Relaxed crystal structures

Ta2WOs (P4/mmm), relaxed in r2SCAN:
{"group": "P4/mmm", "cell": {"a": 4.529, "c": 3.183}, "sites": [["Os", "1a", 0, 0, 0], ["W", "1c", 0.5, 0.5, 0], ["Ta", "2e", 0, 0.5, 0.5]]}

Ta2WOs (P4/mmm), relaxed in r2SCAN:
{"group": "P4/mmm", "cell": {"a": 3.193, "c": 6.424}, "sites": [["Os", "1a", 0, 0, 0], ["W", "1b", 0, 0, 0.5], ["Ta", "2h", 0.5, 0.5, 0.2516]]}
